Relaxed structures: amorphous SiO2/HfO2 with an oxide layer of 75% Ac and 25% Ta

Each slab has the added oxide between SiO2 below and HfO2 above. Learned potentials melted, quenched and relaxed it. DFT then relaxed only its middle, for up to 12 steps.

A slab (Ac6Hf24O110Si24Ta2), relaxed in r2SCAN:
166
Lattice="10.5 0 0 0 10.5 0 0 0 30" pbc="T T F"
O 0.204 5.249 5.299
O 2.096 7.242 5.432
O 9.776 2.42 5.553
O 7.37 8.236 5.637
O 7.091 1.838 5.699
O 10 7.893 5.654
O 4.869 7.239 5.768
O 8.949 10.359 5.763
Si 0.604 6.722 5.919
Si 10.411 3.842 6.136
Si 8.625 1.405 6.185
Si 8.78 8.806 6.236
O 4.255 3.054 6.304
Si 3.409 7.758 6.277
O 3.461 9.398 6.301
Si 6.324 7.329 6.489
Si 5.748 2.313 6.587
O 1.421 3.504 6.718
O 7.015 5.874 6.679
O 9.135 4.276 7.048
O 5.224 0.851 7.108
Si 2.862 2.906 7.225
Si 3.783 0.12 7.332
O 2.651 1.291 7.295
O 6.499 3.457 7.458
Si 7.624 4.631 7.503
O 0.657 6.54 7.536
O 8.755 1.414 7.828
O 3.221 7.095 7.755
O 8.639 8.682 7.884
O 6.136 8.044 7.953
Si 1.826 6.92 8.578
O 3.176 3.6 8.684
Si 7.291 8.768 8.843
O 3.758 9.966 8.793
O 7.843 4.937 9.066
O 7.026 10.352 9.091
Si 8.145 1.048 9.324
O 1.675 8.28 9.425
O 1.775 5.589 9.598
O 7.545 2.436 9.927
Si 2.84 9.308 9.928
Si 2.42 4.14 10
Si 7.488 4.007 10.323
O 6.811 8.286 10.346
O 9.213 0.521 10.425
O 2.04 0.053 10.555
O 5.973 4.5 10.598
O 1.726 2.806 10.682
O 3.92 8.405 10.779
O 4.888 2.222 11.148
O 3.491 4.578 11.149
Si 5.492 8.651 11.312
Si 1.84 1.358 11.501
Si 4.874 3.791 11.481
O 8.346 4.354 11.632
O 5.425 10.242 11.748
Si 9.575 0.258 12.039
Si 4.727 1.08 12.315
O 0.469 1.163 12.315
O 9.854 9.216 12.385
O 3.099 1.18 12.546
O 5.73 7.707 12.549
O 8.521 0.768 13.143
O 5.063 4.099 13.061
Si 8.339 4.668 13.238
Ac 3.592 6.458 13.207
O 5.489 1.596 13.643
O 9.877 4.274 13.694
O 7.984 6.121 13.733
O 1.193 6.908 13.76
Ac 7.902 8.559 13.79
O 7.389 3.505 13.982
O 3.561 8.82 14
Si 5.796 3.109 14.197
O 2.394 4.701 14.536
Ta 0.675 5.356 14.701
Ac 1.306 9.452 14.84
Ac 9.458 2.02 15.198
O 4.902 6.952 15.23
Si 4.452 8.518 15.331
O 9.495 9.055 15.529
O 5.794 9.431 15.451
O 1.238 1.231 15.562
O 5.214 3.39 15.629
O 10.297 6.425 16.074
O 0.488 3.95 16.18
O 3.353 8.674 16.531
O 7.605 1.241 16.685
Ac 2.679 2.694 16.89
O 8.421 3.7 16.871
Ac 6.043 5.484 16.904
Hf 6.423 10.297 17.235
Hf 9.677 8.173 17.351
O 1.03 9.161 17.458
O 4.203 0.301 17.555
Hf 9.872 4.947 17.604
O 3.588 4.979 17.554
O 7.72 8.924 17.609
O 8.399 6.448 17.901
Ta 2.843 9.626 18.26
Hf 7.816 2.453 18.482
O 0.55 6.705 18.506
O 6.28 3.857 18.674
O 1.103 4.223 18.749
O 1.873 0.722 18.819
O 5.809 7.271 18.754
O 6.44 0.893 18.941
Hf 2.503 5.798 18.93
O 2.938 7.796 19.14
O 9.347 1.27 19.184
O 9.021 3.941 19.302
O 9.376 8.612 19.467
Hf 7.702 7.359 19.727
O 4.087 9.728 19.985
O 4.087 2.59 20.07
Hf 0.399 0.726 20.198
O 3.997 5.708 20.311
Hf 5.116 0.983 20.395
Hf 5.375 4.163 20.415
Hf 0.297 7.588 20.389
Hf 4.796 7.733 20.378
Hf 0.003 4.301 20.512
O 9.293 6.228 20.61
O 6.582 8.862 20.762
O 0.957 2.486 20.911
O 1.391 5.831 20.885
O 6.551 5.962 20.888
O 1.155 9.405 20.877
O 6.563 2.457 20.959
O 0.074 0.642 22.535
O 5.322 0.641 22.537
O 0.073 4.14 22.533
O 5.322 4.141 22.538
O 0.072 7.647 22.535
O 5.323 7.64 22.534
O 2.602 0.645 22.73
O 7.851 0.639 22.735
O 2.601 4.144 22.732
O 7.849 4.138 22.732
O 2.6 7.646 22.727
O 7.85 7.642 22.733
Hf 1.487 2.394 23.018
Hf 6.736 2.388 23.021
Hf 1.487 5.896 23.015
Hf 6.737 5.89 23.02
Hf 1.484 9.396 23.016
Hf 6.736 9.391 23.021
Hf 4.07 0.642 24.121
Hf 9.324 0.64 24.123
Hf 4.073 4.143 24.123
Hf 9.324 4.14 24.119
Hf 4.07 7.644 24.118
Hf 9.323 7.643 24.121
O 0.118 2.394 24.491
O 2.925 2.395 24.547
O 5.367 2.391 24.495
O 8.177 2.391 24.548
O 0.119 5.895 24.488
O 2.927 5.896 24.542
O 5.369 5.895 24.494
O 8.179 5.89 24.543
O 0.114 9.396 24.491
O 2.92 9.395 24.546
O 5.361 9.391 24.489
O 8.172 9.392 24.554

A slab (Ac6Hf24O110Si24Ta2), relaxed in r2SCAN:
166
Lattice="10.5 0 0 0 10.5 0 0 0 30" pbc="T T F"
O 7.592 0.254 5.384
O 5.003 0.852 5.375
O 8.409 8.034 5.389
O 10.147 10.115 5.61
O 2.281 0.068 5.661
O 4.732 4.597 5.824
O 7.334 5.437 5.761
O 6.743 2.852 5.93
Si 8.635 9.6 5.912
Si 6.46 1.243 6.044
O 3.147 2.494 6.128
O 2.041 4.934 6.098
Si 3.574 0.929 6.173
O 9.927 5.965 6.194
Si 8.407 6.592 6.22
Si 6.264 4.363 6.379
Si 3.355 4.049 6.512
Si 0.918 10.482 6.559
Si 0.693 5.272 6.965
O 0.814 1.424 7.281
O 8.428 9.501 7.521
O 3.861 0.274 7.648
O 6.341 0.931 7.637
O 0.218 3.897 7.63
O 7.872 6.981 7.712
O 5.873 8.886 7.828
O 0.94 9.397 7.763
O 6.105 4.55 8.011
O 3.555 4.084 8.138
O 1.153 6.205 8.193
Si 7.405 8.448 8.216
Si 5.293 10.36 8.289
Si 0.314 2.493 8.371
O 9.287 2.164 8.764
Si 4.897 4.13 9.052
Si 0.641 9.534 9.35
O 1.409 2.548 9.544
O 9.706 10.227 9.605
Si 1.149 6.602 9.765
O 7.5 8.501 9.806
O 4.969 2.742 9.895
O 5.432 10.461 9.887
O 0.536 8.076 9.974
Si 9.229 1.181 10.102
O 2.734 6.773 10.086
O 1.749 10.472 10.104
O 4.864 5.271 10.2
Si 1.558 1.466 10.742
O 7.789 1.052 10.804
O 0.311 5.675 10.776
Si 4.086 6.52 10.873
O 5.187 7.697 10.877
Si 6.391 0.287 11.156
Si 6.78 8.009 11.176
O 10.44 1.431 11.266
Si 4.484 2.402 11.427
O 2.944 1.818 11.527
O 8.875 3.888 11.466
O 7.619 6.869 11.843
Si 10.271 4.547 11.851
O 6.73 9.45 12.03
O 5.5 1.284 12.053
O 1.098 3.692 12.195
O 4.615 3.657 12.388
O 3.625 6.276 12.444
Ac 6.973 4.898 12.906
O 1.593 0.022 13.406
O 9.84 5.11 13.456
O 3.74 8.761 13.634
Si 4.151 7.176 13.722
Ac 9.854 0.825 13.838
O 5.733 7.085 13.784
Ac 2.695 3.776 13.919
Si 2.469 9.585 14.336
O 8.246 3.129 14.358
Si 9.635 3.96 14.606
O 7.459 0.672 14.696
O 0.356 2.895 14.756
O 1.575 8.322 14.907
O 5.448 3.481 15.005
O 3.564 6.462 15.065
Ac 6.445 9.008 15.176
Ta 6.707 2.213 15.57
O 7.338 5.718 15.553
O 3.107 10.314 15.626
O 1.54 5.26 15.772
O 10.238 0.203 16.031
O 9.652 4.534 16.102
Ta 1.854 7.016 16.248
O 8.445 8.223 16.246
O 2.497 2.604 16.338
O 5.405 1.045 16.441
Hf 8.745 6.275 16.809
Ac 5.39 5.321 16.88
O 0.185 7.434 17.024
O 5.373 7.895 16.968
Hf 3.555 1.069 17.11
O 7.353 2.951 17.107
Hf 0.936 3.751 17.076
Hf 9.763 9.442 17.337
O 2.872 7.149 17.834
O 8.13 10.149 18.241
O 9.904 5.202 18.347
O 7.392 6.165 18.27
O 2.231 4.581 18.375
O 3.41 9.956 18.501
O 0.52 2.497 18.629
O 3.769 2.398 18.746
Hf 4.559 8.243 18.687
O 0.524 9.874 18.861
Ac 8.524 2.774 19.259
O 4.749 6.233 19.294
O 6.195 4.082 19.653
Hf 2.597 6.036 19.815
O 6.099 1.007 19.905
O 1.026 7.346 19.873
O 6.145 8.302 19.892
Hf 1.941 2.955 19.983
Hf 2.006 9.635 20.038
Hf 7.385 9.965 20.041
Hf 10.01 6.087 20.116
Hf 6.737 6.21 20.12
Hf 5.059 2.661 20.222
O 0.908 4.649 20.533
O 8.547 7.617 20.533
O 3.318 8.049 20.503
O 2.721 1.018 20.623
O 8.45 4.781 20.646
O 8.709 0.822 20.678
O 3.506 4.223 20.652
O 1.948 2.688 22.225
O 7.197 2.692 22.236
O 1.945 6.192 22.23
O 7.192 6.194 22.242
O 1.944 9.684 22.225
O 7.191 9.687 22.238
O 4.477 2.688 22.426
O 9.724 2.69 22.43
O 4.475 6.188 22.423
O 9.721 6.189 22.43
O 4.473 9.685 22.431
O 9.72 9.685 22.434
Hf 3.363 0.936 22.709
Hf 8.612 0.937 22.72
Hf 3.361 4.437 22.708
Hf 8.609 4.438 22.723
Hf 3.358 7.936 22.711
Hf 8.605 7.938 22.725
Hf 0.701 2.686 23.814
Hf 5.946 2.686 23.82
Hf 0.696 6.186 23.816
Hf 5.941 6.187 23.823
Hf 0.7 9.684 23.815
Hf 5.945 9.685 23.823
O 1.994 0.934 24.179
O 4.799 0.938 24.242
O 7.242 0.939 24.191
O 10.055 0.937 24.243
O 1.995 4.433 24.182
O 4.798 4.44 24.24
O 7.241 4.434 24.197
O 10.054 4.44 24.244
O 1.995 7.939 24.189
O 4.798 7.934 24.242
O 7.241 7.941 24.203
O 10.052 7.934 24.247

A slab (Ac6Hf24O110Si24Ta2), relaxed in r2SCAN:
166
Lattice="10.5 0 0 0 10.5 0 0 0 30" pbc="T T F"
O 1.678 7.81 5.336
O 2.26 10.498 5.569
O 1.025 2.388 5.778
O 1.518 5.007 5.834
O 9.948 6.637 5.801
O 4.038 8.484 5.988
O 7.526 5.428 6.107
Si 1.042 6.544 6.117
Si 2.509 8.99 6.094
Si 2.102 1.363 6.444
O 3.497 2.172 6.434
O 5.747 3.474 6.508
O 9.637 4.157 6.527
O 5.216 6.1 6.469
O 5.687 0.768 6.594
Si 0.705 3.779 6.553
Si 9.001 5.64 6.655
Si 4.978 2.168 7.048
Si 6.244 4.941 6.954
Si 4.938 7.596 6.996
O 6.199 8.6 7.269
O 2.074 9.091 7.647
O 1.365 6.654 7.716
Si 6.011 10.142 7.735
O 1.629 1.094 7.992
O 8.922 6.267 8.147
O 0.963 3.523 8.156
O 7.383 0.137 8.403
O 4.189 7.248 8.365
O 9.574 1.588 8.452
O 6.573 4.87 8.561
Si 1.471 7.997 8.642
O 4.911 2.234 8.691
Si 0.591 2.062 8.796
O 4.709 10.22 8.761
O 3.841 4.793 9.106
O 10.448 8.305 9.069
Si 5.206 3.887 9.238
Si 8.236 1.189 9.271
Si 9.278 7.19 9.448
Si 3.635 6.371 9.571
O 7.581 2.493 9.94
O 2.261 7.233 9.885
O 8.031 7.987 10.149
O 0.952 1.837 10.345
Si 4.844 10.254 10.401
O 8.959 0.284 10.454
O 9.736 6.126 10.572
O 6.412 9.989 10.722
O 5.578 3.824 10.792
O 4.525 6.476 10.908
O 4.024 9.053 11.117
O 4.496 1.127 11.181
Si 7.007 3.227 11.27
O 10.133 3.714 11.386
Si 7.313 8.812 11.36
Si 9.387 5.085 11.747
Si 0.479 2.417 11.774
O 7.821 4.522 11.814
Si 9.651 10.309 11.849
Si 4.602 7.76 11.924
O 0.402 9.372 12.059
O 6.225 7.914 12.193
O 6.645 2.166 12.43
O 8.332 9.455 12.477
O 10.049 1.292 12.562
Si 5.113 1.572 12.639
O 1.733 2.875 12.617
O 9.772 5.74 13.149
O 4.279 2.878 13.171
O 3.839 7.348 13.25
O 5.04 0.387 13.699
Si 2.76 2.998 13.864
Ac 1.398 8.006 13.872
Ac 5.313 5.249 14.075
O 2.784 4.429 14.57
O 7.358 6.48 14.56
O 2.512 1.716 14.791
Hf 8.896 5.182 14.925
O 10.224 3.66 15.12
O 2.62 9.505 15.239
O 7.271 3.844 15.34
O 7.588 0.897 15.449
Ac 10.181 1.268 15.44
Ac 7.347 8.781 15.386
O 10.061 9.161 15.361
Hf 4.048 0.449 15.493
O 4.747 6.02 16.123
O 10.014 6.267 16.088
O 5.065 9.246 16.12
O 5.082 2.027 16.225
O 1.838 7.22 16.384
Ta 6.954 2.345 16.519
Ac 1.347 4.626 16.743
Hf 3.326 8.499 17.037
Hf 0.018 8.197 17.082
O 1.212 1.705 17.223
O 8.746 2.256 17.318
O 8.438 7.83 17.406
O 3.586 0.136 17.754
Hf 4.975 5.507 17.928
O 1.637 9.295 17.889
O 6.251 3.713 18.059
O 6.684 0.924 18.266
O 3.313 4.496 18.373
O 4.309 7.396 18.442
O 9.918 10.106 18.369
O 9.952 4.779 18.539
Ta 1.531 0.628 18.71
O 6.729 5.983 18.941
Hf 8.746 6.439 18.921
Hf 8.612 1.114 19.024
O 0.048 7.455 19.039
Hf 4.85 1.017 19.145
O 2.849 1.846 19.534
O 0.079 1.919 19.518
Hf 6.676 4.029 20.093
O 8.182 2.689 20.163
Hf 3.284 3.733 20.243
Hf 10.085 3.724 20.216
Hf 9.996 9.028 20.25
O 5.128 2.659 20.273
O 8.323 7.792 20.316
Ac 5.845 7.916 20.36
O 1.203 10.207 20.505
O 5 10.238 20.545
O 1.441 4.539 20.637
O 4.873 5.17 20.634
O 8.47 5.105 20.69
O 8.544 10.405 20.663
O 3.165 3.813 22.343
O 6.667 3.813 22.344
O 10.167 3.815 22.346
O 3.167 9.063 22.331
O 6.664 9.066 22.332
O 10.167 9.069 22.33
O 3.166 1.089 22.526
O 6.666 1.09 22.53
O 10.166 1.094 22.528
O 3.167 6.337 22.537
O 6.668 6.338 22.536
O 10.167 6.34 22.526
Hf 1.416 5.223 22.827
Hf 4.917 5.223 22.828
Hf 8.417 5.222 22.828
Hf 1.415 10.475 22.814
Hf 4.915 10.473 22.812
Hf 8.416 10.476 22.813
Hf 3.166 2.555 23.922
Hf 6.666 2.555 23.924
Hf 10.167 2.556 23.926
Hf 3.167 7.812 23.919
Hf 6.668 7.812 23.918
Hf 10.167 7.81 23.913
O 1.416 1.406 24.345
O 4.915 1.407 24.342
O 8.416 1.407 24.346
O 1.417 3.849 24.299
O 4.915 3.849 24.297
O 8.415 3.848 24.3
O 1.412 6.661 24.348
O 8.42 6.663 24.348
O 1.415 9.101 24.284
O 4.914 9.102 24.285
O 8.413 9.101 24.282
O 4.917 6.662 24.351

A slab (Ac6Hf24O110Si24Ta2), relaxed in r2SCAN:
166
Lattice="10.5 0 0 0 10.5 0 0 0 30" pbc="T T F"
O 0.426 2.668 5.312
O 3.056 2.138 5.434
O 5.72 2.302 5.377
O 8.345 2.953 5.465
O 6.562 4.777 5.943
Si 6.883 3.196 6.072
Si 4.426 1.811 6.225
Si 9.728 3.36 6.173
Si 1.737 2.535 6.268
O 10.031 4.957 6.298
O 4.343 6.039 6.267
O 3.531 8.483 6.346
O 1.696 6.511 6.446
O 4.562 0.267 6.602
Si 3.181 6.99 6.847
O 1.871 3.975 7.037
Si 5.746 5.693 6.992
Si 0.891 5.282 7.138
O 1.403 1.349 7.344
O 6.633 6.939 7.48
Si 4.098 9.515 7.468
O 4.299 2.592 7.648
O 6.863 2.815 7.667
O 9.836 2.84 7.727
O 9.449 0.381 8.202
Si 0.095 1.511 8.3
O 5.412 4.876 8.353
O 5.341 8.984 8.357
Si 5.512 3.273 8.467
O 3.284 7.019 8.482
O 7.892 8.933 8.529
O 2.936 9.624 8.62
O 0.522 5.616 8.676
Si 6.588 8.017 8.684
Si 1.842 6.558 9.308
Si 8.425 10.261 9.352
O 7.112 0.528 9.791
O 1.235 7.976 9.767
O 0.342 1.757 9.869
O 5.609 2.832 10.011
O 6.204 7.462 10.128
Si 2.414 9.081 10.07
O 2.622 5.844 10.506
O 9.207 9.933 10.822
O 1.047 3.954 10.95
O 1.747 10.329 10.855
O 3.531 8.569 11.085
Ac 5.475 10.106 11.234
Si 0.404 2.524 11.258
O 3.564 3.437 11.37
Si 5.215 3.511 11.431
Si 2.417 4.586 11.449
O 5.519 5.107 11.394
Si 6.171 6.583 11.504
O 7.747 6.339 11.717
O 9.502 2.901 11.979
Si 2.196 0.37 12.303
O 1.351 1.782 12.377
Si 8.905 9.758 12.423
O 3.724 0.719 12.606
O 5.511 7.518 12.609
O 5.643 2.669 12.723
O 9.293 8.212 12.803
O 7.384 10.163 12.794
O 9.848 5.575 12.853
Si 8.702 6.72 12.935
O 2.459 5.048 12.964
Si 9.456 4.013 13.177
O 1.722 9.889 13.523
O 9.784 0.126 13.562
O 7.965 3.915 13.756
Ac 3.412 7.072 13.768
Ac 3.399 3.013 14.143
O 0.171 3.625 14.211
O 7.912 6.597 14.36
O 4.962 5.029 14.547
Si 0.499 10.166 14.595
Ac 7.002 1.319 14.712
Hf 6.811 5.006 15.101
O 0.295 8.747 15.348
Si 0.671 4.483 15.514
O 1.815 5.607 15.462
O 1.075 0.594 15.846
O 4.727 2.028 15.811
O 3.107 8.247 15.901
O 6.094 8.623 15.98
O 7.382 3.303 16.102
O 8.557 10.312 16.115
O 9.816 5.042 16.233
O 1.478 3.298 16.353
Ac 8.716 7.776 16.449
O 7.27 5.716 17.026
Ta 4.697 8.395 17.097
Hf 1.529 8.915 17.075
O 4.607 6.416 17.239
O 6.532 0.954 17.421
O 9.365 1.997 17.403
Hf 8.61 3.973 17.496
O 3.952 10.224 17.473
O 0.464 7.421 17.635
Hf 4.584 1.542 17.725
Hf 0.916 1.841 17.659
Ta 8.211 0.42 17.883
Ac 2.336 5.673 17.99
O 0.442 10.232 18.293
O 2.832 8.154 18.54
O 8.11 9.128 18.526
O 2.729 2.061 18.6
O 0.121 3.821 18.567
O 4.357 4.085 18.562
Hf 5.783 5.677 18.812
O 7.162 3.951 18.888
O 5.544 8.198 18.851
O 8.168 1.234 19.695
O 5.274 1.787 19.768
O 7.261 6.561 19.91
O 0.516 1.499 20.045
O 4.126 6.313 20.022
Hf 3.883 3.173 20.277
Hf 3.864 8.211 20.314
Hf 7.242 8.423 20.298
Hf 0.309 10.06 20.308
Hf 7.11 2.728 20.465
Hf 0.216 3.351 20.493
O 2.055 4.094 20.834
O 9.066 9.312 20.931
O 2.059 9.359 20.876
O 8.881 3.866 20.963
O 5.535 4.088 20.966
O 5.505 9.265 20.992
O 0.256 2.81 22.582
O 3.758 2.81 22.578
O 7.265 2.808 22.582
O 0.255 8.061 22.571
O 3.757 8.062 22.572
O 7.261 8.057 22.574
O 0.255 0.088 22.765
O 3.759 0.088 22.768
O 7.258 0.085 22.763
O 0.254 5.335 22.774
O 3.755 5.335 22.775
O 7.258 5.334 22.774
Hf 2.003 4.221 23.064
Hf 5.506 4.223 23.066
Hf 9.006 4.217 23.069
Hf 2.005 9.474 23.052
Hf 5.507 9.471 23.055
Hf 9.007 9.468 23.052
Hf 0.255 1.553 24.161
Hf 3.758 1.557 24.16
Hf 7.259 1.55 24.161
Hf 0.254 6.809 24.157
Hf 3.754 6.81 24.158
Hf 7.257 6.807 24.16
O 2.008 2.848 24.535
O 5.505 2.849 24.535
O 9.007 2.845 24.544
O 2.003 8.101 24.524
O 5.502 8.103 24.53
O 9.006 8.1 24.53
O 2.006 0.407 24.58
O 5.511 0.406 24.584
O 9.005 0.401 24.581
O 2.003 5.66 24.588
O 5.506 5.662 24.587
O 9.004 5.658 24.591

A slab (Ac6Hf24O110Si24Ta2), relaxed in r2SCAN:
166
Lattice="10.5 0 0 0 10.5 0 0 0 30" pbc="T T F"
O 8.34 2.939 5.264
O 9.342 5.638 5.503
O 2.795 9.296 5.694
O 0.24 7.899 5.827
O 4.373 0.968 5.852
O 0.444 3.66 5.862
Si 9.357 4.074 5.95
O 2.63 5.498 5.968
O 7.881 7.636 6.224
O 5.598 9.187 6.274
O 5.832 3.13 6.392
Si 9.432 7.019 6.371
Si 4.148 9.952 6.399
O 2.979 3.093 6.469
Si 1.805 4.212 6.594
O 5.072 6.774 6.561
Si 1.552 8.604 6.567
Si 4.413 2.364 6.7
Si 7.42 2.819 6.672
Si 6.339 7.835 6.838
Si 3.541 6.37 7.016
O 8.438 3.956 7.348
O 2.469 7.542 7.431
O 0.802 9.751 7.43
O 7.462 1.465 7.605
O 9.897 6.681 7.911
O 3.784 10.035 7.992
O 1.189 4.68 8.05
O 4.423 2.023 8.289
O 3.766 5.393 8.291
O 6.7 7.83 8.416
Si 0.62 0.262 8.67
O 9.77 1.144 8.656
O 1.883 1.278 8.67
Si 3.447 0.871 8.853
Si 0.252 5.694 8.912
Si 8.202 1.289 9.06
O 5.955 4.061 9.226
Si 4.636 4.978 9.576
O 7.765 5.771 9.564
O 8.143 2.78 9.762
Si 6.769 7.011 9.797
O 9.971 4.686 9.9
O 1.303 6.515 9.869
Si 7.412 4.232 9.955
O 0.484 9.861 9.994
O 7.502 0.302 10.11
O 5.309 6.385 10.192
O 3.648 0.676 10.434
O 3.818 4.358 10.778
O 7.253 7.938 11.022
Si 1.368 6.577 11.509
Si 0.603 9.385 11.548
Si 7.017 0.824 11.581
Ac 0.192 3.212 11.562
O 7.198 4.324 11.609
O 5.608 1.626 11.659
O 0.319 7.807 11.795
Si 4.044 1.14 11.937
O 2.099 9.745 11.999
O 2.833 7.048 12.13
O 8.043 1.895 12.224
O 1.091 5.172 12.231
O 10.052 10.233 12.445
Si 6.803 8.393 12.509
O 3.108 2.276 12.637
O 6.915 10.038 12.555
Ac 4.651 5.284 12.767
O 5.306 7.889 12.824
Si 7.665 3.384 12.892
O 4.301 0.014 13.089
Hf 3.334 8.716 13.206
O 9.083 3.818 13.499
O 7.852 7.867 13.621
O 6.444 3.317 13.916
O 0.754 1.897 13.996
Hf 10.34 0.039 14.393
O 1.523 8.945 14.445
Ta 2.468 2.738 14.544
O 3.339 4.339 14.486
O 8.65 1.012 14.796
Ac 6.108 0.953 14.884
O 3.714 8.025 15.133
Si 7.962 8.182 15.224
O 3.552 1.571 15.481
O 9.446 8.895 15.511
Si 2.174 8.015 15.692
O 6.807 9.273 15.659
Ac 9.372 2.933 15.892
O 1.658 6.497 15.909
O 1.357 3.441 16.064
O 7.692 6.922 16.163
O 0.318 0.585 16.46
O 6.803 2.376 16.846
O 1.891 8.952 16.991
Hf 1.854 5.06 17.336
Hf 10.313 9.258 17.39
Ac 2.527 0.86 17.588
Ac 6.173 7.914 17.727
O 10.314 7.355 17.914
O 2.96 3.618 18.23
O 4.574 9.882 18.247
O 3.131 6.34 18.253
O 8.59 9.67 18.331
O 8.755 2.683 18.608
Ta 6.705 2.51 18.683
O 0.354 4.786 18.712
O 4.82 2.035 18.928
O 0.945 10.019 19.213
O 8.034 6.734 19.308
O 6.581 4.151 19.57
Hf 10.065 6.488 19.571
O 5.391 6.662 19.84
O 6.874 0.989 19.866
O 1.354 2.392 19.893
Hf 5.07 10.384 20.018
Hf 3.262 2.988 20.076
Hf 9.999 3.002 20.094
Hf 3.385 6.629 20.115
O 6.542 9.026 20.205
Hf 8.287 9.993 20.223
O 1.355 7.254 20.27
Hf 6.97 5.815 20.559
O 9.216 4.812 20.841
O 3.549 8.616 20.78
Hf 1.316 9.152 20.837
O 3.755 1.147 20.949
O 9.357 1.214 20.883
O 3.715 4.768 20.878
O 9.666 8.468 20.864
O 2.554 3.03 22.512
O 7.806 3.03 22.503
O 2.555 6.529 22.514
O 7.807 6.529 22.503
O 2.554 10.031 22.514
O 7.805 10.031 22.503
O 5.08 3.025 22.708
O 10.333 3.027 22.703
O 5.08 6.524 22.706
O 10.334 6.527 22.701
O 5.08 10.025 22.708
O 10.332 10.025 22.704
Hf 3.967 1.276 23
Hf 9.219 1.276 22.988
Hf 3.967 4.775 22.999
Hf 9.219 4.776 22.988
Hf 3.968 8.275 22.998
Hf 9.22 8.275 22.987
Hf 1.302 3.025 24.096
Hf 6.556 3.025 24.09
Hf 1.302 6.525 24.095
Hf 6.556 6.524 24.089
Hf 1.302 10.024 24.096
Hf 6.556 10.024 24.09
O 0.156 1.276 24.516
O 2.596 1.279 24.472
O 5.41 1.275 24.521
O 7.849 1.278 24.46
O 0.155 4.777 24.517
O 2.596 4.776 24.471
O 5.409 4.775 24.521
O 7.849 4.777 24.458
O 0.155 8.274 24.518
O 2.597 8.278 24.47
O 5.409 8.274 24.521
O 7.848 8.277 24.457
